Relaxed structures: Cmcm ZrTe5(021) on F-43m Li2AgSb(110)

2 cells of ZrTe5(021) on 4 of Li2AgSb(110), with [100] along [1-1-2]; the film is strained by +1.6% and −3.5% in the plane and +1.5% along its normal. The learned potential PET-MAD placed the film on the substrate, for up to three pairs of terminations. DFT then relaxed up to 6 Å on each side of the interface, with the rest of the substrate held and the rest of the film rigid, and the same atoms of each slab alone.

The interface (40 Ag, 80 Li, 40 Sb, 40 Te and 8 Zr atoms), relaxed in r2SCAN+rVV10:
208
Lattice="4.6549 6.583 0 -13.9647 6.583 0 0 0 50.4" pbc="T T F"
Sb -9.309 4.939 7.289
Sb -4.654 4.939 7.289
Sb 0.001 4.939 7.289
Sb -9.309 11.522 7.289
Li -6.981 3.525 7.386
Li -2.326 3.525 7.386
Li 2.329 3.525 7.386
Li -6.981 10.108 7.386
Li 0.003 1.508 7.621
Li -9.307 8.091 7.621
Li -4.652 8.091 7.621
Li 0.003 8.091 7.621
Ag -11.635 6.361 7.72
Ag -6.98 6.361 7.72
Ag -2.325 6.361 7.72
Ag 2.329 6.361 7.72
Sb -2.329 1.697 9.708
Ag -4.655 3.368 9.716
Ag 0 3.368 9.716
Li -9.306 6.456 9.739
Li -4.651 6.456 9.739
Li 0.003 6.456 9.739
Sb -11.639 8.28 9.708
Sb -6.984 8.28 9.708
Sb -2.329 8.28 9.708
Ag -9.31 9.951 9.716
Ag -4.655 9.951 9.716
Li -9.306 13.039 9.739
Li -6.982 4.828 9.877
Li -2.327 4.828 9.877
Li 2.328 4.828 9.877
Li -6.982 11.411 9.877
Li 0 1.646 12.076
Li -6.982 3.291 12.076
Li -2.327 3.292 12.076
Li 2.327 3.292 12.076
Sb -9.31 4.937 12.076
Sb -4.655 4.937 12.076
Sb 0 4.937 12.076
Ag -11.637 6.583 12.076
Ag -6.982 6.583 12.076
Ag -2.327 6.583 12.076
Ag 2.327 6.583 12.076
Li -9.31 8.229 12.076
Li -4.655 8.229 12.076
Li 0 8.229 12.076
Li -6.982 9.874 12.076
Sb -9.31 11.52 12.076
Li 0 0 14.404
Sb -2.327 1.646 14.404
Ag -4.655 3.292 14.404
Ag 0 3.292 14.404
Li -6.982 4.937 14.404
Li -2.327 4.937 14.404
Li 2.327 4.937 14.404
Li -9.31 6.583 14.404
Li -4.655 6.583 14.404
Li 0 6.583 14.404
Sb -11.637 8.229 14.404
Sb -6.982 8.229 14.404
Sb -2.327 8.229 14.404
Ag -9.31 9.874 14.404
Ag -4.655 9.874 14.404
Li -6.982 11.52 14.404
Li 0 1.646 16.731
Li -6.982 3.292 16.731
Li -2.327 3.292 16.731
Li 2.327 3.292 16.731
Sb -9.31 4.937 16.731
Sb -4.655 4.937 16.731
Sb 0 4.937 16.731
Ag -11.637 6.583 16.731
Ag -6.982 6.583 16.731
Ag -2.327 6.583 16.731
Ag 2.327 6.583 16.731
Li -9.31 8.229 16.731
Li -4.655 8.229 16.731
Li 0 8.229 16.731
Li -6.982 9.874 16.731
Sb -9.31 11.52 16.731
Li 0 0 19.059
Sb -2.327 1.646 19.059
Ag -4.655 3.292 19.059
Ag 0 3.292 19.059
Li -6.982 4.937 19.059
Li -2.327 4.937 19.059
Li 2.327 4.937 19.059
Li -9.31 6.583 19.059
Li -4.655 6.583 19.059
Li 0 6.583 19.059
Sb -11.637 8.229 19.059
Sb -6.982 8.229 19.059
Sb -2.327 8.229 19.059
Ag -9.31 9.874 19.059
Ag -4.655 9.874 19.059
Li -6.982 11.52 19.059
Li 0 1.646 21.386
Li -6.982 3.291 21.386
Li -2.327 3.292 21.386
Li 2.327 3.292 21.386
Sb -9.31 4.937 21.386
Sb -4.655 4.937 21.386
Sb 0 4.937 21.386
Ag -11.637 6.583 21.386
Ag -6.982 6.583 21.386
Ag -2.327 6.583 21.386
Ag 2.327 6.583 21.386
Li -9.31 8.229 21.386
Li -4.655 8.229 21.386
Li 0 8.229 21.386
Li -6.982 9.874 21.386
Sb -9.31 11.52 21.386
Li 0 0 23.714
Sb -2.327 1.646 23.714
Ag -4.655 3.292 23.714
Ag 0 3.292 23.714
Li -6.982 4.937 23.714
Li -2.327 4.937 23.714
Li 2.327 4.937 23.714
Li -9.31 6.583 23.714
Li -4.655 6.583 23.714
Li 0 6.583 23.714
Sb -11.637 8.229 23.714
Sb -6.982 8.229 23.714
Sb -2.327 8.229 23.714
Ag -9.31 9.874 23.714
Ag -4.655 9.874 23.714
Li -6.982 11.52 23.714
Li -7.041 3.388 25.916
Ag -11.717 6.533 25.909
Ag -6.973 6.452 25.886
Ag -2.337 6.506 25.949
Li 2.206 3.254 25.997
Sb -4.646 4.886 26.05
Sb 0.004 5.001 26.002
Ag 2.283 6.628 26.027
Li -9.465 8.049 26.046
Sb -9.353 5.006 26.063
Li -0.023 8.214 26.054
Li -6.97 9.914 26.081
Sb -9.357 11.5 26.072
Li -4.659 7.924 26.291
Li -0.045 1.266 26.374
Li -2.289 3.347 26.366
Ag -0.025 3.218 28.096
Sb -2.303 8.256 28.099
Sb -11.706 8.237 28.199
Ag -9.258 9.601 28.157
Ag -4.595 9.881 28.249
Li -6.755 5.036 28.293
Li 2.603 5.005 28.29
Sb -6.939 8.124 28.264
Li -7.311 11.867 28.305
Ag -4.573 3.121 28.39
Sb -2.219 1.483 28.533
Li 0.01 6.566 28.451
Li -9.422 6.906 29.221
Li -4.406 6.627 29.352
Li -2.316 3.975 29.883
Li 0.31 1.125 30.176
Te -1.906 6.639 30.336
Te -8.177 4.866 30.665
Te -5.643 8.663 30.739
Te -5.358 4.566 30.771
Te -7.069 12.065 31.076
Te -9.479 8.921 31.185
Te -1.132 3.716 32.578
Te 1.228 7.018 32.599
Zr -9.623 6.451 32.931
Te -12.074 8.248 32.925
Zr -7.33 9.774 32.995
Te -9.806 11.543 33.024
Te -6.826 6.928 33.694
Te -0.751 8.391 33.931
Te -4.537 10.258 33.901
Te -3.075 5.106 33.98
Zr -0.246 5.594 34.748
Zr -2.592 2.273 34.752
Te -0.109 0.594 34.86
Te 2.184 3.865 34.873
Te -8.753 8.299 35.123
Te -6.517 11.707 35.126
Te -0.559 3.334 36.678
Te 1.769 6.626 36.678
Te -4.408 5.854 37.182
Te -2.08 9.145 37.182
Te -3.83 3.048 37.34
Te -1.503 6.339 37.34
Te -7.606 5.62 37.824
Te -5.279 8.911 37.824
Te -13.298 7.057 39.181
Te -10.97 10.348 39.181
Te -10.409 5.064 39.691
Te -8.081 8.355 39.691
Zr -5.596 6.665 39.776
Zr -3.269 9.956 39.776
Te -1.312 1.879 40.525
Te 1.015 5.17 40.525
Te -5.087 3.847 40.578
Te -2.759 7.138 40.578
Zr 1.52 2.349 41.296
Zr 3.848 5.64 41.296
Te -10.048 7.272 41.565
Te -7.721 10.564 41.565
Te -7.045 5.215 41.938
Te -4.717 8.506 41.938
Te -12.851 6.771 43.23
Te -10.524 10.063 43.23

The strained slab of Cmcm ZrTe5(021) alone (40 Te and 8 Zr atoms), relaxed in r2SCAN+rVV10:
48
Lattice="4.6549 6.583 0 -13.9647 6.583 0 0 0 25.6" pbc="T T F"
Te -8.42 5.651 6.552
Te -6.093 8.942 6.553
Te -5.603 6.091 6.921
Te -3.276 9.383 6.92
Te -9.267 8.688 7.028
Te -6.94 11.98 7.028
Te -1.098 3.71 8.388
Te 1.229 7.002 8.388
Te -12.103 8.222 8.835
Te -9.775 11.514 8.835
Zr -9.652 6.525 9.112
Zr -7.325 9.816 9.112
Te -3.061 5.103 9.723
Te -0.734 8.394 9.723
Te -6.822 6.989 9.762
Te -4.495 10.28 9.762
Zr -2.575 2.28 10.524
Zr -0.248 5.572 10.524
Te -0.146 0.597 10.678
Te 2.182 3.888 10.678
Te -8.8 8.409 11.227
Te -6.472 11.701 11.227
Te -0.519 3.295 12.473
Te 1.808 6.586 12.473
Te -4.368 5.814 12.977
Te -2.041 9.106 12.977
Te -3.791 3.008 13.135
Te -1.463 6.3 13.135
Te -7.567 5.58 13.619
Te -5.239 8.872 13.619
Te -13.258 7.017 14.976
Te -10.931 10.309 14.976
Te -10.369 5.024 15.487
Te -8.042 8.316 15.487
Zr -5.556 6.625 15.571
Zr -3.229 9.917 15.571
Te -1.273 1.839 16.321
Te 1.055 5.131 16.321
Te -5.047 3.808 16.373
Te -2.719 7.099 16.373
Zr 1.56 2.309 17.091
Zr 3.887 5.601 17.091
Te -10.009 7.233 17.36
Te -7.681 10.525 17.36
Te -7.005 5.176 17.733
Te -4.677 8.467 17.733
Te -12.812 6.732 19.025
Te -10.484 10.023 19.025

The interface (40 Ag, 80 Li, 40 Sb, 40 Te and 8 Zr atoms), relaxed in r2SCAN+rVV10:
208
Lattice="4.6549 6.583 0 -13.9647 6.583 0 0 0 50.4" pbc="T T F"
Sb -9.309 4.939 7.274
Sb -4.654 4.939 7.274
Sb 0.001 4.939 7.274
Sb -9.309 11.522 7.274
Li -6.981 3.525 7.372
Li -2.326 3.525 7.372
Li 2.329 3.525 7.372
Li -6.981 10.108 7.372
Li 0.003 1.508 7.606
Li -9.307 8.091 7.606
Li -4.652 8.091 7.606
Li 0.003 8.091 7.606
Ag -11.635 6.361 7.705
Ag -6.98 6.361 7.705
Ag -2.325 6.361 7.705
Ag 2.329 6.361 7.705
Sb -2.329 1.697 9.693
Ag -4.655 3.368 9.702
Ag 0 3.368 9.702
Li -9.306 6.456 9.724
Li -4.651 6.456 9.724
Li 0.003 6.456 9.724
Sb -11.639 8.28 9.693
Sb -6.984 8.28 9.693
Sb -2.329 8.28 9.693
Ag -9.31 9.951 9.702
Ag -4.655 9.951 9.702
Li -9.306 13.039 9.724
Li -6.982 4.828 9.862
Li -2.327 4.828 9.862
Li 2.328 4.828 9.862
Li -6.982 11.411 9.862
Li 0 1.646 12.062
Li -6.982 3.291 12.062
Li -2.327 3.292 12.062
Li 2.327 3.292 12.062
Sb -9.31 4.937 12.062
Sb -4.655 4.937 12.062
Sb 0 4.937 12.062
Ag -11.637 6.583 12.062
Ag -6.982 6.583 12.062
Ag -2.327 6.583 12.062
Ag 2.327 6.583 12.062
Li -9.31 8.229 12.062
Li -4.655 8.229 12.062
Li 0 8.229 12.062
Li -6.982 9.874 12.062
Sb -9.31 11.52 12.062
Li 0 0 14.39
Sb -2.327 1.646 14.39
Ag -4.655 3.292 14.39
Ag 0 3.292 14.39
Li -6.982 4.937 14.39
Li -2.327 4.937 14.39
Li 2.327 4.937 14.39
Li -9.31 6.583 14.39
Li -4.655 6.583 14.39
Li 0 6.583 14.39
Sb -11.637 8.229 14.39
Sb -6.982 8.229 14.39
Sb -2.327 8.229 14.39
Ag -9.31 9.874 14.39
Ag -4.655 9.874 14.39
Li -6.982 11.52 14.39
Li 0 1.646 16.717
Li -6.982 3.292 16.717
Li -2.327 3.292 16.717
Li 2.327 3.292 16.717
Sb -9.31 4.937 16.717
Sb -4.655 4.937 16.717
Sb 0 4.937 16.717
Ag -11.637 6.583 16.717
Ag -6.982 6.583 16.717
Ag -2.327 6.583 16.717
Ag 2.327 6.583 16.717
Li -9.31 8.229 16.717
Li -4.655 8.229 16.717
Li 0 8.229 16.717
Li -6.982 9.874 16.717
Sb -9.31 11.52 16.717
Li 0 0 19.044
Sb -2.327 1.646 19.044
Ag -4.655 3.292 19.044
Ag 0 3.292 19.044
Li -6.982 4.937 19.044
Li -2.327 4.937 19.044
Li 2.327 4.937 19.044
Li -9.31 6.583 19.044
Li -4.655 6.583 19.044
Li 0 6.583 19.044
Sb -11.637 8.229 19.044
Sb -6.982 8.229 19.044
Sb -2.327 8.229 19.044
Ag -9.31 9.874 19.044
Ag -4.655 9.874 19.044
Li -6.982 11.52 19.044
Li 0 1.646 21.372
Li -6.982 3.291 21.372
Li -2.327 3.292 21.372
Li 2.327 3.292 21.372
Sb -9.31 4.937 21.372
Sb -4.655 4.937 21.372
Sb 0 4.937 21.372
Ag -11.637 6.583 21.372
Ag -6.982 6.583 21.372
Ag -2.327 6.583 21.372
Ag 2.327 6.583 21.372
Li -9.31 8.229 21.372
Li -4.655 8.229 21.372
Li 0 8.229 21.372
Li -6.982 9.874 21.372
Sb -9.31 11.52 21.372
Li 0 0 23.699
Sb -2.327 1.646 23.699
Ag -4.655 3.292 23.699
Ag 0 3.292 23.699
Li -6.982 4.937 23.699
Li -2.327 4.937 23.699
Li 2.327 4.937 23.699
Li -9.31 6.583 23.699
Li -4.655 6.583 23.699
Li 0 6.583 23.699
Sb -11.637 8.229 23.699
Sb -6.982 8.229 23.699
Sb -2.327 8.229 23.699
Ag -9.31 9.874 23.699
Ag -4.655 9.874 23.699
Li -6.982 11.52 23.699
Ag -6.936 6.477 25.912
Sb -9.292 4.91 26.017
Sb -0.026 5.024 26.003
Ag -11.59 6.533 25.974
Ag 2.339 6.594 25.954
Ag -2.377 6.705 26.038
Li -4.737 8.211 25.987
Li -11.643 9.832 26.002
Sb -9.312 11.567 25.975
Li -2.285 3.178 26.068
Sb -4.587 4.973 26.054
Li -7.018 9.914 26.135
Li -6.911 3.259 26.158
Li -9.251 7.904 26.22
Li 0.055 1.259 26.291
Li 0.011 7.883 26.333
Ag -0.036 3.194 28.009
Ag -9.325 9.804 28.025
Ag -4.592 3.163 28.114
Sb -6.976 8.078 28.211
Sb -11.702 8.26 28.248
Ag -4.706 9.686 28.23
Li -2.059 5.131 28.279
Li 2.393 5.086 28.255
Sb -2.28 1.568 28.372
Li -7.48 5.178 28.508
Li -4.612 6.768 28.502
Sb -2.284 8.231 28.474
Li -6.952 11.933 28.611
Li -9.377 7.531 29.424
Li 0.001 7.504 29.85
Li 0.118 1.232 29.966
Te -9.583 5.22 30.607
Te -8.711 9.82 30.825
Te -0.79 4.823 31.966
Te -3.146 1.503 32.073
Te -9.041 12.677 32.11
Te -11.52 9.397 32.331
Zr -6.734 11.012 32.74
Zr -9.2 7.58 32.758
Te -6.3 8.099 33.314
Te -2.729 6.137 33.44
Te -5.062 2.837 33.575
Te 0.323 1.679 33.994
Zr -2.186 3.312 34.203
Te -8.792 4.99 34.16
Zr 0.125 6.562 34.237
Te 2.589 4.983 34.406
Te -11.007 6.487 34.795
Te -8.187 9.429 34.827
Te -0.212 4.244 36.139
Te 2.273 7.53 36.055
Te -6.216 3.529 36.737
Te -3.889 6.82 36.737
Te -3.311 4.014 36.894
Te -0.984 7.306 36.894
Te -7.129 6.536 37.385
Te -4.802 9.827 37.385
Te -12.791 8.01 38.599
Te -10.464 11.301 38.599
Te -9.834 5.947 39.139
Te -7.506 9.239 39.139
Zr -7.399 4.265 39.349
Zr -5.071 7.556 39.349
Te -0.798 2.845 40.019
Te 1.53 6.137 40.019
Te -4.59 4.742 40.156
Te -2.262 8.034 40.156
Zr 2.007 3.325 40.726
Zr 4.334 6.617 40.726
Te -9.509 8.19 40.974
Te -7.182 11.481 40.974
Te -6.566 6.138 41.485
Te -4.238 9.43 41.485
Te -12.375 7.758 42.785
Te -10.048 11.05 42.785
Te -2.083 3.771 42.931
Te 0.245 7.062 42.931
Te -1.607 0.955 43.285
Te 0.721 4.246 43.285

The strained slab of Cmcm ZrTe5(021) alone (40 Te and 8 Zr atoms), relaxed in r2SCAN+rVV10:
48
Lattice="4.6549 6.583 0 -13.9647 6.583 0 0 0 25.6" pbc="T T F"
Te -10.924 6.36 6.511
Te -8.597 9.652 6.511
Te -2.914 1.453 7.827
Te -0.587 4.744 7.827
Te -11.501 9.24 8.16
Te -9.175 12.531 8.161
Zr -9.102 7.571 8.471
Zr -6.775 10.863 8.471
Te -4.85 2.814 9.222
Te -2.523 6.106 9.222
Te -8.614 4.769 9.373
Te -6.286 8.06 9.371
Te 0.454 1.59 10.022
Zr -2.011 3.279 9.986
Te 2.781 4.88 10.022
Zr 0.316 6.57 9.985
Te -10.641 6.19 10.595
Te -8.312 9.48 10.596
Te 0.067 4.279 11.886
Te 2.394 7.571 11.886
Te -6.066 3.54 12.481
Te -3.739 6.831 12.481
Te -3.161 4.025 12.638
Te -0.834 7.317 12.638
Te -6.979 6.547 13.129
Te -4.652 9.838 13.129
Te -12.641 8.021 14.343
Te -10.313 11.312 14.343
Te -9.684 5.958 14.883
Te -7.356 9.25 14.883
Zr -7.249 4.276 15.092
Zr -4.921 7.567 15.092
Te -0.647 2.856 15.762
Te 1.68 6.148 15.762
Te -4.439 4.753 15.9
Te -2.112 8.045 15.9
Zr 2.157 3.337 16.47
Zr 4.484 6.628 16.47
Te -9.359 8.201 16.717
Te -7.032 11.492 16.717
Te -6.416 6.149 17.229
Te -4.088 9.441 17.229
Te -12.225 7.769 18.529
Te -9.898 11.061 18.529
Te -1.933 3.782 18.674
Te 0.395 7.073 18.674
Te -1.457 0.966 19.029
Te 0.871 4.257 19.029
